Relaxed point defects in BeSiN2 (Pna21)

Each is one defect in a periodic cell, named by the atoms that it adds and removes. Nearby atoms may have rearranged, and its site needn't be the most stable one. Unless it was free, the lattice is the bulk crystal's, which may come from another functional.

One N vacancy (Be32N63Si32, net moment 1 μB), relaxed in r2SCAN:
127
Lattice="0 5.7414 -9.3458 0 0 -18.6916 -9.9414 -5.7414 0" pbc="T T T"
Si -7.889 0.73 -25.698
Si -5.377 2.15 -25.697
Be -2.892 3.604 -25.7
Be -0.412 5.062 -25.703
N -7.847 0.704 -23.949
N -5.358 2.169 -23.949
N -2.906 3.611 -23.931
N -0.42 5.007 -23.935
Si -9.519 -2.149 -23.376
Si -7.036 -0.718 -23.365
Be -4.56 0.716 -23.359
Be -2.079 2.154 -23.37
N -9.553 -2.176 -21.631
N -7.067 -0.706 -21.615
N -4.555 0.731 -21.587
N -2.077 2.132 -21.612
Si -0.432 2.14 -21.065
Be -7.878 -2.16 -21.034
Be -5.391 -0.723 -21.022
Si -7.883 0.71 -21.023
Si -2.913 0.719 -21.026
Si -5.395 2.15 -21.023
Be -2.899 3.59 -21.032
Be -0.414 5.016 -21.034
N -7.889 -2.157 -19.265
N -7.854 0.689 -19.271
N -2.887 0.7 -19.278
N -0.422 2.125 -19.339
N -5.366 2.167 -19.275
N -2.91 3.606 -19.257
N -0.426 4.997 -19.27
N -5.406 -0.74 -19.242
Be -9.538 -5.014 -18.694
Be -7.05 -3.588 -18.698
Si -9.557 -2.21 -18.692
Si -4.55 -2.153 -18.691
Si -7.055 -0.743 -18.695
Si -2.06 -0.713 -18.693
Be -4.56 0.718 -18.686
Be -2.064 2.152 -18.693
N -9.514 -4.946 -16.927
N -7.028 -3.593 -16.909
N -4.573 -2.167 -16.939
N -7.094 -0.731 -16.935
N -2.081 -0.685 -16.944
N -4.531 0.743 -16.913
N -2.029 2.179 -16.921
Si -2.87 0.753 -16.358
Si -5.39 2.151 -16.354
Si -0.338 2.315 -16.364
Be -2.89 3.585 -16.351
Be -7.705 -2.174 -16.25
Be -5.356 -0.714 -16.346
Si -7.884 0.707 -16.348
Be -0.494 5.119 -16.273
N -7.855 -2.137 -14.559
N -5.388 -0.734 -14.579
N -7.847 0.696 -14.603
N -2.878 0.708 -14.608
N -0.416 2.138 -14.561
N -5.365 2.17 -14.605
N -2.909 3.608 -14.576
N -0.429 5.015 -14.571
Be -9.539 -5.023 -14.015
Be -7.036 -3.603 -13.998
Si -9.527 -2.175 -14.049
Si -4.543 -2.152 -14.015
Si -7.023 -0.71 -13.999
Si -2.06 -0.71 -14.025
Be -4.55 0.723 -14.019
Be -2.068 2.145 -14.008
N -9.545 -2.169 -12.282
N -4.581 -2.171 -12.268
N -7.059 -0.7 -12.259
N -2.095 -0.701 -12.275
N -9.52 -5.014 -12.239
N -7.036 -3.613 -12.236
N -4.55 0.734 -12.242
N -2.071 2.137 -12.231
Be -7.874 -2.155 -11.682
Be -5.382 -0.719 -11.675
Si -7.881 0.719 -11.681
Si -2.908 0.717 -11.679
Si -5.395 2.151 -11.681
Si -0.421 2.152 -11.691
Be -2.901 3.587 -11.674
Be -0.407 5.016 -11.686
N -7.876 -2.139 -9.906
N -5.393 -0.737 -9.905
N -7.85 0.701 -9.935
N -2.88 0.696 -9.928
N -5.364 2.167 -9.931
N -0.391 2.164 -9.935
N -2.908 3.608 -9.902
N -0.42 5 -9.911
Be -9.537 -5.042 -9.355
Si -9.519 -2.156 -9.351
Si -2.056 -0.725 -9.353
Be -7.045 -3.598 -9.344
Si -4.549 -2.154 -9.345
Si -7.037 -0.718 -9.346
Be -4.558 0.716 -9.348
Be -2.072 2.151 -9.349
N -9.532 -5.031 -7.562
N -7.037 -3.622 -7.57
N -9.545 -2.167 -7.6
N -4.58 -2.167 -7.595
N -7.068 -0.692 -7.596
N -2.078 -0.7 -7.593
N -4.548 0.732 -7.573
N -2.065 2.138 -7.572
Be -7.869 -2.15 -7.01
Be -5.388 -0.722 -7.005
Si -2.91 0.723 -7.008
Si -0.425 2.161 -7.013
N -2.881 0.7 -5.262
N -0.392 2.169 -5.267
N -7.876 -2.136 -5.24
N -5.393 -0.735 -5.233
Be -9.523 -5.02 -4.666
Be -7.042 -3.588 -4.672
Si -4.55 -2.153 -4.67
Si -2.075 -0.72 -4.659
N -9.515 -5.015 -2.917
N -7.036 -3.609 -2.902
N -4.581 -2.17 -2.92
N -2.097 -0.702 -2.917
